Relaxed structures from a DFT study of PH3 adsorbed on bare W(110)

They can include metastable forms and reference structures, such as a clean host or a free molecule. Learned potentials proposed many of the starting structures, and made any amorphous part.

A slab (H3PW64), relaxed in r2SCAN+rVV10 with the first 32 atoms held:
68
Lattice="10.9511 0 0 -3.6504 10.3248 0 0 0 24" pbc="T T F"
W 0.913 1.291 5
W 3.65 1.291 5
W 6.388 1.291 5
W 9.126 1.291 5
W 0 3.872 5
W 2.738 3.872 5
W 5.476 3.872 5
W 8.213 3.872 5
W -0.913 6.453 5
W 1.825 6.453 5
W 4.563 6.453 5
W 7.301 6.453 5
W -1.825 9.034 5
W 0.913 9.034 5
W 3.65 9.034 5
W 6.388 9.034 5
W 0 0 7.235
W 2.738 0 7.235
W 5.476 0 7.235
W 8.213 0 7.235
W -0.913 2.581 7.235
W 1.825 2.581 7.235
W 4.563 2.581 7.235
W 7.301 2.581 7.235
W -1.825 5.162 7.235
W 0.913 5.162 7.235
W 3.65 5.162 7.235
W 6.388 5.162 7.235
W -2.738 7.744 7.235
W 0 7.744 7.235
W 2.738 7.744 7.235
W 5.476 7.744 7.235
W 6.369 1.263 9.446
W -0.894 6.481 9.441
W 0.894 1.304 9.487
W 3.637 1.292 9.476
W 9.114 1.295 9.499
W -0.007 3.882 9.488
W 2.736 3.874 9.473
W 5.482 3.865 9.493
W 8.217 3.872 9.48
W 4.58 6.44 9.486
W 7.312 6.448 9.49
W 1.839 6.454 9.479
W -1.828 9.045 9.477
W 0.914 9.033 9.476
W 3.655 9.023 9.477
W 6.392 9.033 9.475
W 2.723 0.01 11.637
W 1.803 2.59 11.641
W 4.514 2.59 11.646
W 3.677 5.15 11.644
W -1.778 5.227 11.644
W 0.922 5.162 11.63
W 5.512 7.719 11.642
W -2.737 7.767 11.641
W 0.009 7.751 11.618
W 2.756 7.754 11.639
W 1.832 10.31 11.635
W -0.002 0.01 11.657
W 7.227 2.506 11.679
W 6.407 5.159 11.724
W 4.563 10.293 11.654
W 10.012 2.609 11.757
H 9.693 0.892 12.778
H 5.788 1.669 12.755
P 8.257 3.856 13.357
H 8.195 3.88 14.772

A slab (H3PW64), relaxed in r2SCAN+rVV10 with the first 32 atoms held:
68
Lattice="10.9511 0 0 -3.6504 10.3248 0 0 0 24" pbc="T T F"
W 0.913 1.291 5
W 3.65 1.291 5
W 6.388 1.291 5
W 9.126 1.291 5
W 0 3.872 5
W 2.738 3.872 5
W 5.476 3.872 5
W 8.213 3.872 5
W -0.913 6.453 5
W 1.825 6.453 5
W 4.563 6.453 5
W 7.301 6.453 5
W -1.825 9.034 5
W 0.913 9.034 5
W 3.65 9.034 5
W 6.388 9.034 5
W 0 0 7.235
W 2.738 0 7.235
W 5.476 0 7.235
W 8.213 0 7.235
W -0.913 2.581 7.235
W 1.825 2.581 7.235
W 4.563 2.581 7.235
W 7.301 2.581 7.235
W -1.825 5.162 7.235
W 0.913 5.162 7.235
W 3.65 5.162 7.235
W 6.388 5.162 7.235
W -2.738 7.744 7.235
W 0 7.744 7.235
W 2.738 7.744 7.235
W 5.476 7.744 7.235
W 3.63 1.263 9.44
W 7.323 6.48 9.445
W 0.9 1.289 9.479
W 6.378 1.295 9.491
W 9.106 1.303 9.487
W 0.002 3.87 9.473
W 2.747 3.86 9.488
W 5.478 3.868 9.482
W 8.206 3.877 9.492
W 1.845 6.441 9.486
W 4.575 6.449 9.499
W -0.896 6.452 9.474
W -1.823 9.033 9.475
W 0.917 9.022 9.476
W 3.648 9.034 9.475
W 6.383 9.044 9.479
W 8.184 0.02 11.642
W 10.935 0.002 11.636
W 4.514 2.508 11.646
W 1.815 2.578 11.635
W 10.018 2.587 11.646
W -1.776 5.149 11.636
W 0.941 5.149 11.641
W -2.717 7.741 11.634
W 0.01 7.727 11.638
W -0.918 10.314 11.619
W 1.827 10.299 11.636
W 7.286 2.597 11.739
W 3.666 5.118 11.743
W 6.487 5.223 11.672
W 2.754 7.728 11.656
W 5.484 7.779 11.668
H 4.001 6.839 12.772
H 6.771 6.877 12.764
P 5.486 3.851 13.352
H 5.468 3.889 14.768

A slab (H3PW64), relaxed in rev-vdW-DF2 with the first 32 atoms held:
68
Lattice="10.9873 0 0 -3.6624 10.3589 0 0 0 24.0792" pbc="T T F"
W 0.916 1.295 5.016
W 3.662 1.295 5.016
W 6.409 1.295 5.016
W 9.156 1.295 5.016
W 0 3.885 5.016
W 2.747 3.885 5.016
W 5.494 3.885 5.016
W 8.24 3.885 5.016
W -0.916 6.474 5.016
W 1.831 6.474 5.016
W 4.578 6.474 5.016
W 7.325 6.474 5.016
W -1.831 9.064 5.016
W 0.916 9.064 5.016
W 3.662 9.064 5.016
W 6.409 9.064 5.016
W 0 0 7.259
W 2.747 0 7.259
W 5.494 0 7.259
W 8.24 0 7.259
W -0.916 2.59 7.259
W 1.831 2.59 7.259
W 4.578 2.59 7.259
W 7.325 2.59 7.259
W -1.831 5.179 7.259
W 0.916 5.179 7.259
W 3.662 5.179 7.259
W 6.409 5.179 7.259
W -2.747 7.77 7.259
W 0 7.77 7.259
W 2.747 7.77 7.259
W 5.494 7.77 7.259
W 0.916 1.295 9.507
W 3.665 1.292 9.506
W 6.408 1.296 9.503
W 9.156 1.295 9.508
W -0.004 3.886 9.506
W 2.742 3.878 9.493
W 5.484 3.891 9.511
W 8.239 3.885 9.503
W -0.914 6.474 9.503
W 1.841 6.467 9.511
W 4.584 6.483 9.49
W 7.329 6.473 9.504
W -1.831 9.064 9.508
W 0.916 9.063 9.503
W 3.659 9.068 9.504
W 6.409 9.064 9.508
W 0 0 11.682
W 5.493 -0.001 11.678
W 8.239 0.002 11.675
W 1.826 2.583 11.659
W 4.581 2.576 11.669
W 7.323 2.591 11.674
W 10.068 2.589 11.675
W 0.901 5.178 11.668
W 6.419 5.182 11.669
W 9.155 5.179 11.678
W -2.744 7.769 11.674
W 0.001 7.768 11.674
W 2.744 7.78 11.668
W 5.497 7.774 11.661
W -0.916 10.355 11.675
W 3.666 5.183 11.753
P 3.631 5.16 14.235
H 4.216 4.072 14.946
H 2.386 5.169 14.929
H 4.256 6.211 14.966

A slab (H3PW64), relaxed in vdW-DF2 with the first 32 atoms held:
68
Lattice="11.2424 0 0 -3.7475 10.5994 0 0 0 24.6384" pbc="T T F"
W 0.937 1.325 5.133
W 3.747 1.325 5.133
W 6.558 1.325 5.133
W 9.369 1.325 5.133
W 0 3.975 5.133
W 2.811 3.975 5.133
W 5.622 3.975 5.133
W 8.431 3.975 5.133
W -0.937 6.625 5.133
W 1.873 6.625 5.133
W 4.684 6.625 5.133
W 7.495 6.625 5.133
W -1.874 9.274 5.133
W 0.937 9.274 5.133
W 3.747 9.274 5.133
W 6.558 9.274 5.133
W 0 0 7.427
W 2.811 0 7.427
W 5.622 0 7.427
W 8.431 0 7.427
W -0.937 2.65 7.427
W 1.873 2.65 7.427
W 4.684 2.65 7.427
W 7.495 2.65 7.427
W -1.874 5.299 7.427
W 0.937 5.299 7.427
W 3.747 5.299 7.427
W 6.558 5.299 7.427
W -2.811 7.95 7.427
W 0 7.95 7.427
W 2.811 7.95 7.427
W 5.622 7.95 7.427
W 0.937 1.325 9.731
W 3.75 1.322 9.73
W 6.558 1.327 9.727
W 9.369 1.325 9.732
W -0.004 3.976 9.729
W 2.807 3.97 9.721
W 5.608 3.984 9.737
W 8.43 3.974 9.727
W -0.935 6.625 9.727
W 1.887 6.615 9.737
W 4.689 6.631 9.719
W 7.5 6.623 9.728
W -1.873 9.274 9.732
W 0.937 9.273 9.727
W 3.745 9.279 9.728
W 6.558 9.274 9.732
W 1.868 2.641 11.936
W 4.686 2.633 11.941
W 7.493 2.652 11.95
W 0.92 5.296 11.94
W 6.571 5.304 11.942
W 2.81 7.963 11.942
W 5.627 7.958 11.936
W 0 0 11.959
W 5.621 -0.001 11.954
W 8.431 0.003 11.951
W 10.303 2.649 11.951
W -1.874 5.3 11.954
W -2.808 7.949 11.95
W 0.002 7.949 11.95
W -0.937 10.596 11.951
W 3.752 5.304 12.056
P 3.742 5.293 14.62
H 4.313 4.203 15.323
H 2.51 5.331 15.319
H 4.392 6.332 15.332

A slab (H3PW64), relaxed in RPBE with the first 32 atoms held:
68
Lattice="11.0749 0 0 -3.6916 10.4415 0 0 0 24.2712" pbc="T T F"
W 0.923 1.306 5.057
W 3.691 1.306 5.057
W 6.46 1.306 5.057
W 9.229 1.306 5.057
W 0 3.916 5.057
W 2.769 3.916 5.057
W 5.538 3.916 5.057
W 8.306 3.916 5.057
W -0.923 6.526 5.057
W 1.846 6.526 5.057
W 4.615 6.526 5.057
W 7.383 6.526 5.057
W -1.846 9.136 5.057
W 0.923 9.136 5.057
W 3.691 9.136 5.057
W 6.46 9.136 5.057
W 0 0 7.317
W 2.769 0 7.317
W 5.538 0 7.317
W 8.306 0 7.317
W -0.923 2.61 7.317
W 1.846 2.61 7.317
W 4.615 2.61 7.317
W 7.384 2.61 7.317
W -1.846 5.22 7.317
W 0.923 5.22 7.317
W 3.691 5.22 7.317
W 6.46 5.22 7.317
W -2.769 7.831 7.317
W 0 7.831 7.317
W 2.769 7.831 7.317
W 5.538 7.831 7.317
W 0.922 1.305 9.585
W 3.695 1.303 9.584
W 6.46 1.307 9.582
W 9.228 1.306 9.587
W -0.004 3.917 9.584
W 2.764 3.909 9.573
W 5.527 3.923 9.592
W 8.304 3.916 9.582
W -0.921 6.526 9.582
W 1.856 6.518 9.592
W 4.621 6.534 9.571
W 7.387 6.524 9.582
W -1.845 9.136 9.586
W 0.924 9.135 9.582
W 3.689 9.14 9.582
W 6.46 9.136 9.586
W 0 0 11.773
W 5.537 -0.001 11.77
W 8.305 0.002 11.766
W 1.841 2.604 11.751
W 4.617 2.596 11.762
W 7.382 2.612 11.766
W 10.149 2.609 11.766
W 0.908 5.219 11.761
W 6.471 5.223 11.762
W 9.228 5.22 11.77
W -2.766 7.831 11.766
W 0.001 7.831 11.767
W 2.766 7.843 11.761
W 5.54 7.835 11.752
W -0.923 10.438 11.766
W 3.695 5.224 11.862
P 3.672 5.211 14.367
H 4.257 4.129 15.09
H 2.436 5.225 15.077
H 4.3 6.26 15.099

A slab (H3PW64), relaxed in rev-vdW-DF2 with the first 32 atoms held:
68
Lattice="10.9873 0 0 -3.6624 10.3589 0 0 0 24.0792" pbc="T T F"
W 0.916 1.295 5.016
W 3.662 1.295 5.016
W 6.409 1.295 5.016
W 9.156 1.295 5.016
W 0 3.885 5.016
W 2.747 3.885 5.016
W 5.494 3.885 5.016
W 8.24 3.885 5.016
W -0.916 6.474 5.016
W 1.831 6.474 5.016
W 4.578 6.474 5.016
W 7.325 6.474 5.016
W -1.831 9.064 5.016
W 0.916 9.064 5.016
W 3.662 9.064 5.016
W 6.409 9.064 5.016
W 0 0 7.259
W 2.747 0 7.259
W 5.494 0 7.259
W 8.24 0 7.259
W -0.916 2.59 7.259
W 1.831 2.59 7.259
W 4.578 2.59 7.259
W 7.325 2.59 7.259
W -1.831 5.179 7.259
W 0.916 5.179 7.259
W 3.662 5.179 7.259
W 6.409 5.179 7.259
W -2.747 7.77 7.259
W 0 7.77 7.259
W 2.747 7.77 7.259
W 5.494 7.77 7.259
W 0.902 1.294 9.507
W 3.641 1.265 9.464
W 6.399 1.3 9.52
W 9.135 1.308 9.516
W 0.002 3.883 9.501
W 2.756 3.872 9.514
W 5.496 3.882 9.508
W 8.234 3.89 9.519
W -0.899 6.473 9.502
W 1.851 6.462 9.515
W 4.59 6.471 9.526
W 7.349 6.504 9.469
W -1.828 9.063 9.503
W 0.922 9.052 9.504
W 3.66 9.064 9.502
W 6.403 9.074 9.505
W 8.211 0.02 11.675
W 10.971 0.002 11.668
W 4.524 2.512 11.674
W 1.82 2.583 11.668
W 10.05 2.597 11.679
W -1.781 5.171 11.669
W 0.945 5.164 11.674
W 6.515 5.243 11.696
W -2.721 7.769 11.668
W 0.011 7.752 11.672
W 2.76 7.758 11.687
W 5.504 7.809 11.698
W -0.922 10.348 11.652
W 1.83 10.331 11.669
W 7.313 2.603 11.768
W 3.677 5.138 11.771
H 4.007 6.86 12.812
H 6.785 6.905 12.805
P 5.504 3.866 13.384
H 5.487 3.905 14.812

A slab (H3PW64), relaxed in vdW-DF2 with the first 32 atoms held:
68
Lattice="11.2424 0 0 -3.7475 10.5994 0 0 0 24.6384" pbc="T T F"
W 0.937 1.325 5.133
W 3.747 1.325 5.133
W 6.558 1.325 5.133
W 9.369 1.325 5.133
W 0 3.975 5.133
W 2.811 3.975 5.133
W 5.622 3.975 5.133
W 8.431 3.975 5.133
W -0.937 6.625 5.133
W 1.873 6.625 5.133
W 4.684 6.625 5.133
W 7.495 6.625 5.133
W -1.874 9.274 5.133
W 0.937 9.274 5.133
W 3.747 9.274 5.133
W 6.558 9.274 5.133
W 0 0 7.427
W 2.811 0 7.427
W 5.622 0 7.427
W 8.431 0 7.427
W -0.937 2.65 7.427
W 1.873 2.65 7.427
W 4.684 2.65 7.427
W 7.495 2.65 7.427
W -1.874 5.299 7.427
W 0.937 5.299 7.427
W 3.747 5.299 7.427
W 6.558 5.299 7.427
W -2.811 7.95 7.427
W 0 7.95 7.427
W 2.811 7.95 7.427
W 5.622 7.95 7.427
W 0.922 1.323 9.73
W 3.725 1.295 9.688
W 6.545 1.331 9.746
W 9.346 1.339 9.739
W 0.003 3.973 9.724
W 2.822 3.96 9.739
W 5.624 3.972 9.74
W 8.423 3.981 9.744
W -0.92 6.624 9.725
W 1.896 6.612 9.739
W 7.519 6.655 9.693
W -1.87 9.273 9.729
W 0.943 9.261 9.726
W 3.745 9.274 9.725
W 6.551 9.284 9.731
W 4.699 6.619 9.754
W 8.403 0.02 11.948
W 11.227 0.005 11.943
W 1.865 2.639 11.941
W -1.822 5.293 11.941
W 0.969 5.282 11.947
W 0.01 7.931 11.946
W -2.78 7.952 11.943
W -0.943 10.587 11.927
W 1.872 10.569 11.94
W 4.622 2.567 11.963
W 7.493 2.657 12.042
W 10.28 2.659 11.954
W 3.75 5.257 12.046
W 6.679 5.367 11.985
W 2.822 7.939 11.959
W 5.634 7.995 11.971
H 4.062 7.009 13.088
H 6.919 7.085 13.087
P 5.645 3.947 13.693
H 5.621 3.988 15.114

A slab (H3PW64), relaxed in RPBE with the first 32 atoms held:
68
Lattice="11.0749 0 0 -3.6916 10.4415 0 0 0 24.2712" pbc="T T F"
W 0.923 1.306 5.057
W 3.691 1.306 5.057
W 6.46 1.306 5.057
W 9.229 1.306 5.057
W 0 3.916 5.057
W 2.769 3.916 5.057
W 5.538 3.916 5.057
W 8.306 3.916 5.057
W -0.923 6.526 5.057
W 1.846 6.526 5.057
W 4.615 6.526 5.057
W 7.383 6.526 5.057
W -1.846 9.136 5.057
W 0.923 9.136 5.057
W 3.691 9.136 5.057
W 6.46 9.136 5.057
W 0 0 7.317
W 2.769 0 7.317
W 5.538 0 7.317
W 8.306 0 7.317
W -0.923 2.61 7.317
W 1.846 2.61 7.317
W 4.615 2.61 7.317
W 7.384 2.61 7.317
W -1.846 5.22 7.317
W 0.923 5.22 7.317
W 3.691 5.22 7.317
W 6.46 5.22 7.317
W -2.769 7.831 7.317
W 0 7.831 7.317
W 2.769 7.831 7.317
W 5.538 7.831 7.317
W 3.67 1.276 9.543
W 7.407 6.555 9.548
W 0.909 1.304 9.585
W 6.449 1.31 9.599
W 9.207 1.319 9.595
W 0.002 3.914 9.58
W 2.779 3.903 9.594
W 5.54 3.912 9.588
W 8.298 3.921 9.599
W -0.906 6.525 9.58
W 1.867 6.513 9.594
W 4.628 6.522 9.606
W -1.843 9.135 9.581
W 0.929 9.123 9.582
W 3.69 9.136 9.581
W 6.454 9.147 9.585
W -0.929 10.43 11.743
W 8.277 0.021 11.767
W 11.059 0.004 11.76
W 4.561 2.531 11.772
W 1.835 2.604 11.76
W 10.129 2.618 11.771
W -1.797 5.212 11.761
W 0.953 5.206 11.766
W 6.565 5.287 11.798
W -2.744 7.831 11.758
W 0.011 7.813 11.763
W 2.786 7.816 11.781
W 5.549 7.871 11.793
W 1.846 10.413 11.76
W 7.369 2.626 11.865
W 3.708 5.177 11.869
H 4.036 6.916 12.904
H 6.842 6.967 12.895
P 5.548 3.894 13.486
H 5.53 3.93 14.915
